Relaxed structures: P63/mmc Mg(0001) on I4/mmm ZrH2(112)

17 cells of Mg(0001) on 9 of ZrH2(112), with [5-4-10] along [20-1]; the film is strained by +2.7% and −0.3% in the plane and −0.5% along its normal. The learned potential PET-MAD placed the film on the substrate, for up to three pairs of terminations. DFT then relaxed up to 6 Å on each side of the interface, with the rest of the substrate held and the rest of the film rigid, and the same atoms of each slab alone.

The interface (H126Mg85Zr63), relaxed in r2SCAN+rVV10:
274
Lattice="-6.6601 4.9611 0 -9.9901 -14.8832 0 0 0 38.4" pbc="T T F"
H -10.802 -13.698 7.646
H -14.13 -11.108 7.644
H -10.8 -11.108 7.644
H -7.47 -11.108 7.644
H -14.132 -8.737 7.646
H -10.802 -8.737 7.646
H -7.472 -8.737 7.646
H -10.8 -6.147 7.644
H -7.47 -6.147 7.644
H -4.14 -6.147 7.644
H -10.802 -3.776 7.646
H -7.472 -3.776 7.646
H -4.142 -3.776 7.646
H -7.47 -1.186 7.644
H -4.14 -1.186 7.644
H -0.81 -1.186 7.644
H -7.472 1.185 7.646
H -4.142 1.185 7.646
Zr -15.783 -9.923 8.049
Zr -12.453 -9.923 8.049
Zr -9.123 -9.923 8.049
Zr -12.453 -4.962 8.049
Zr -9.123 -4.962 8.049
Zr -5.793 -4.962 8.049
Zr -9.123 -0.001 8.049
Zr -5.793 -0.001 8.049
Zr -2.462 -0.001 8.049
Zr -10.869 -12.403 9.344
Zr -14.199 -7.442 9.344
Zr -10.869 -7.442 9.344
Zr -7.539 -7.442 9.344
Zr -10.869 -2.481 9.344
Zr -7.539 -2.481 9.344
Zr -4.209 -2.481 9.344
Zr -7.539 2.48 9.344
Zr -4.209 2.48 9.344
H -9.2 -13.589 9.482
H -12.53 -11.217 9.48
H -9.2 -11.217 9.48
H -12.53 -8.628 9.482
H -9.2 -8.628 9.482
H -5.87 -8.628 9.482
H -12.53 -6.255 9.48
H -9.2 -6.255 9.48
H -5.87 -6.256 9.48
H -9.2 -3.667 9.482
H -5.87 -3.667 9.482
H -2.54 -3.667 9.482
H -9.2 -1.295 9.48
H -5.87 -1.295 9.48
H -2.54 -1.294 9.48
H -5.87 1.294 9.482
H -2.54 1.294 9.482
H -5.87 3.667 9.48
H -10.983 -13.62 11.079
H -14.314 -11.185 11.079
H -10.984 -11.186 11.079
H -7.654 -11.185 11.079
Zr -15.975 -9.922 11.102
Zr -12.644 -9.922 11.102
Zr -9.315 -9.922 11.102
H -14.313 -8.659 11.079
H -10.983 -8.659 11.079
H -7.653 -8.659 11.079
H -10.984 -6.225 11.079
H -7.654 -6.224 11.079
H -4.324 -6.224 11.079
Zr -12.644 -4.961 11.102
Zr -9.314 -4.961 11.102
Zr -5.984 -4.961 11.102
H -10.983 -3.698 11.079
H -7.653 -3.698 11.079
H -4.323 -3.698 11.079
H -7.654 -1.263 11.079
H -4.324 -1.263 11.079
H -0.993 -1.263 11.079
Zr -9.314 0 11.102
Zr -5.984 0 11.102
Zr -2.654 0 11.102
H -7.653 1.263 11.079
H -4.323 1.263 11.079
H -9.442 -13.643 12.73
Zr -11.107 -12.403 12.73
H -12.772 -11.162 12.73
H -9.442 -11.162 12.73
H -12.772 -8.682 12.73
H -9.442 -8.682 12.73
H -6.112 -8.682 12.73
Zr -14.437 -7.442 12.73
Zr -11.107 -7.442 12.73
Zr -7.777 -7.442 12.73
H -12.772 -6.201 12.73
H -9.442 -6.201 12.73
H -6.112 -6.201 12.73
H -9.442 -3.721 12.73
H -6.112 -3.721 12.73
H -2.782 -3.721 12.73
Zr -11.107 -2.481 12.73
Zr -7.777 -2.481 12.73
Zr -4.447 -2.481 12.73
H -9.442 -1.24 12.73
H -6.112 -1.24 12.73
H -2.782 -1.24 12.73
H -6.112 1.24 12.73
H -2.782 1.24 12.73
Zr -7.777 2.48 12.73
Zr -4.447 2.481 12.73
H -6.112 3.721 12.73
H -11.206 -13.63 14.402
H -14.537 -11.177 14.413
H -11.2 -11.174 14.41
H -7.865 -11.172 14.406
Zr -16.215 -9.927 14.365
Zr -12.879 -9.931 14.376
Zr -9.543 -9.928 14.385
H -14.533 -8.681 14.399
H -11.2 -8.686 14.402
H -7.868 -8.68 14.407
H -11.194 -6.215 14.409
H -7.865 -6.216 14.413
H -4.536 -6.211 14.413
Zr -12.871 -4.964 14.385
Zr -9.542 -4.965 14.386
Zr -6.214 -4.964 14.389
H -11.198 -3.713 14.411
H -7.87 -3.713 14.409
H -4.541 -3.713 14.41
H -7.871 -1.25 14.411
H -4.545 -1.255 14.408
H -1.218 -1.259 14.415
Zr -9.545 0.001 14.389
Zr -6.218 0.003 14.376
Zr -2.892 0 14.365
H -7.873 1.258 14.419
H -4.546 1.258 14.41
H -9.59 -13.608 16.045
H -2.934 1.284 16.046
Zr -11.267 -12.392 16.11
H -12.932 -11.187 16.068
H -9.586 -11.187 16.072
H -12.913 -8.687 16.081
H -9.579 -8.702 16.095
H -6.25 -8.686 16.083
Zr -11.244 -7.461 16.09
Zr -7.921 -7.458 16.101
Zr -14.577 -7.443 16.09
H -12.907 -6.231 16.066
H -9.579 -6.23 16.069
H -6.253 -6.213 16.087
H -9.589 -3.717 16.077
H -6.263 -3.718 16.082
H -2.932 -3.72 16.095
Zr -11.259 -2.483 16.105
Zr -7.94 -2.488 16.102
Zr -4.607 -2.5 16.107
H -6.264 -1.264 16.069
H -2.941 -1.28 16.051
H -9.589 -1.24 16.099
H -6.263 1.261 16.073
Zr -7.941 2.466 16.138
Zr -4.616 2.484 16.129
H -6.279 3.687 16.054
Zr -16.301 -9.923 17.622
Zr -2.973 0.011 17.615
H -11.287 -13.668 17.735
H -7.952 -11.188 17.738
Zr -12.982 -9.961 17.699
Zr -9.657 -9.985 17.74
H -14.612 -8.728 17.699
H -11.286 -8.746 17.708
H -7.962 -8.75 17.721
H -11.266 -6.199 17.709
H -7.921 -6.184 17.719
H -4.587 -6.174 17.733
Zr -12.965 -5.001 17.718
Zr -9.604 -4.982 17.711
Zr -6.25 -4.956 17.736
H -11.279 -3.777 17.718
H -7.938 -3.752 17.737
H -7.927 -1.216 17.725
H -4.614 -1.214 17.72
Zr -9.565 0.015 17.75
Zr -6.263 0.01 17.671
H -11.311 -11.188 17.762
H -14.657 -11.146 17.774
H -4.588 -3.721 17.769
H -1.312 -1.205 17.789
H -7.906 1.23 17.782
H -4.606 1.227 17.776
Mg -11.123 -7.486 19.402
Mg -7.889 -7.48 19.419
Mg -11.313 -2.515 19.423
Mg -8.053 -2.437 19.449
Mg -14.395 -7.627 19.493
Mg -4.766 -2.317 19.498
Mg -11.003 -12.811 19.698
Mg -1.642 -1.336 20.094
Mg -15.225 -10.688 20.384
Mg -4.029 0.932 20.361
Mg -12.234 -10.109 20.648
Mg -7.057 0.484 20.584
Mg -9.164 -10.109 20.706
Mg -12.723 -5.089 20.723
Mg -9.575 -5.014 20.728
Mg -6.445 -4.937 20.74
Mg -3.375 -4.89 20.739
Mg -6.61 -2.28 22.668
Mg -3.452 -2.051 22.72
Mg -15.601 -8.671 22.847
Mg -6.274 -7.731 22.8
Mg -9.775 -2.543 22.775
Mg -9.412 -7.992 22.884
Mg -2.05 0.86 22.893
Mg -6.948 3.179 22.927
Mg -13.825 -11.382 23.042
Mg -12.511 -8.284 23.003
Mg -10.746 -11.047 23.137
Mg -5.213 0.561 23.147
Mg -7.635 -10.698 23.212
Mg -11.153 -5.423 23.246
Mg -8.006 -5.149 23.265
Mg -4.864 -4.888 23.278
Mg -8.367 0.307 23.251
Mg -10.631 -12.858 25.653
Mg -15.529 -10.524 25.653
Mg -12.394 -10.232 25.653
Mg -9.26 -9.94 25.653
Mg -14.157 -7.605 25.653
Mg -11.023 -7.314 25.653
Mg -7.889 -7.022 25.653
Mg -4.755 -6.73 25.653
Mg -12.786 -4.687 25.653
Mg -9.652 -4.395 25.653
Mg -6.518 -4.104 25.653
Mg -3.384 -3.812 25.653
Mg -8.281 -1.477 25.653
Mg -5.147 -1.185 25.653
Mg -2.013 -0.893 25.653
Mg -6.91 1.441 25.653
Mg -3.776 1.733 25.653
Mg -13.864 -11.327 28.235
Mg -10.729 -11.035 28.235
Mg -7.595 -10.743 28.235
Mg -15.627 -8.7 28.235
Mg -12.492 -8.408 28.235
Mg -9.358 -8.117 28.235
Mg -6.224 -7.825 28.235
Mg -11.121 -5.49 28.235
Mg -7.987 -5.198 28.235
Mg -4.853 -4.907 28.235
Mg -9.75 -2.572 28.235
Mg -6.616 -2.28 28.235
Mg -3.482 -1.988 28.235
Mg -8.379 0.346 28.235
Mg -5.245 0.638 28.235
Mg -2.111 0.93 28.235
Mg -7.008 3.265 28.235
Mg -10.632 -12.86 30.836
Mg -15.529 -10.525 30.836
Mg -12.395 -10.233 30.836
Mg -9.261 -9.941 30.836
Mg -14.158 -7.607 30.836
Mg -11.024 -7.315 30.836
Mg -7.89 -7.023 30.836
Mg -4.756 -6.731 30.836
Mg -12.787 -4.689 30.836
Mg -9.653 -4.397 30.836
Mg -6.519 -4.105 30.836
Mg -3.385 -3.813 30.836
Mg -8.282 -1.478 30.836
Mg -5.147 -1.187 30.836
Mg -2.013 -0.895 30.836
Mg -6.91 1.44 30.836
Mg -3.776 1.732 30.836

The strained slab of P63/mmc Mg(0001) alone (Mg85), relaxed in r2SCAN+rVV10:
85
Lattice="-6.6601 4.9611 0 -9.9901 -14.8832 0 0 0 24" pbc="T T F"
Mg -10.637 -12.969 6.781
Mg -15.534 -10.634 6.78
Mg -12.4 -10.342 6.781
Mg -9.266 -10.05 6.781
Mg -14.163 -7.716 6.781
Mg -11.029 -7.424 6.78
Mg -7.895 -7.132 6.781
Mg -4.76 -6.84 6.781
Mg -12.792 -4.798 6.781
Mg -9.657 -4.505 6.782
Mg -6.523 -4.214 6.781
Mg -3.389 -3.922 6.78
Mg -8.286 -1.587 6.781
Mg -5.152 -1.296 6.781
Mg -2.018 -1.004 6.781
Mg -6.915 1.331 6.781
Mg -3.781 1.623 6.781
Mg -13.87 -11.437 9.425
Mg -10.736 -11.145 9.425
Mg -7.602 -10.853 9.425
Mg -15.633 -8.81 9.425
Mg -12.499 -8.518 9.425
Mg -9.365 -8.226 9.425
Mg -6.231 -7.934 9.424
Mg -11.128 -5.6 9.424
Mg -7.994 -5.308 9.425
Mg -4.86 -5.016 9.425
Mg -9.757 -2.681 9.425
Mg -6.623 -2.39 9.425
Mg -3.489 -2.098 9.425
Mg -8.385 0.237 9.425
Mg -5.251 0.528 9.425
Mg -2.117 0.82 9.425
Mg -7.014 3.155 9.425
Mg -10.641 -12.967 12
Mg -15.538 -10.633 12
Mg -12.404 -10.341 12
Mg -9.27 -10.049 12
Mg -14.167 -7.714 12
Mg -11.033 -7.423 12
Mg -7.899 -7.131 12
Mg -4.765 -6.839 12
Mg -12.796 -4.796 12
Mg -9.662 -4.504 12
Mg -6.528 -4.213 12
Mg -3.394 -3.921 12
Mg -8.291 -1.586 12
Mg -5.157 -1.294 12
Mg -2.022 -1.002 12
Mg -6.92 1.332 12
Mg -3.785 1.624 12
Mg -13.873 -11.436 14.582
Mg -10.739 -11.144 14.582
Mg -7.605 -10.852 14.582
Mg -15.636 -8.809 14.582
Mg -12.502 -8.517 14.582
Mg -9.368 -8.226 14.582
Mg -6.234 -7.934 14.582
Mg -11.131 -5.599 14.582
Mg -7.997 -5.307 14.582
Mg -4.863 -5.016 14.582
Mg -9.76 -2.681 14.582
Mg -6.626 -2.389 14.582
Mg -3.492 -2.097 14.582
Mg -8.389 0.237 14.582
Mg -5.255 0.529 14.582
Mg -2.12 0.821 14.582
Mg -7.018 3.156 14.582
Mg -10.642 -12.969 17.183
Mg -15.539 -10.634 17.183
Mg -12.405 -10.342 17.183
Mg -9.271 -10.05 17.183
Mg -14.168 -7.716 17.183
Mg -11.034 -7.424 17.183
Mg -7.9 -7.132 17.183
Mg -4.766 -6.84 17.183
Mg -12.797 -4.798 17.183
Mg -9.663 -4.506 17.183
Mg -6.529 -4.214 17.183
Mg -3.394 -3.922 17.183
Mg -8.292 -1.587 17.183
Mg -5.157 -1.296 17.183
Mg -2.023 -1.004 17.183
Mg -6.92 1.331 17.183
Mg -3.786 1.623 17.183
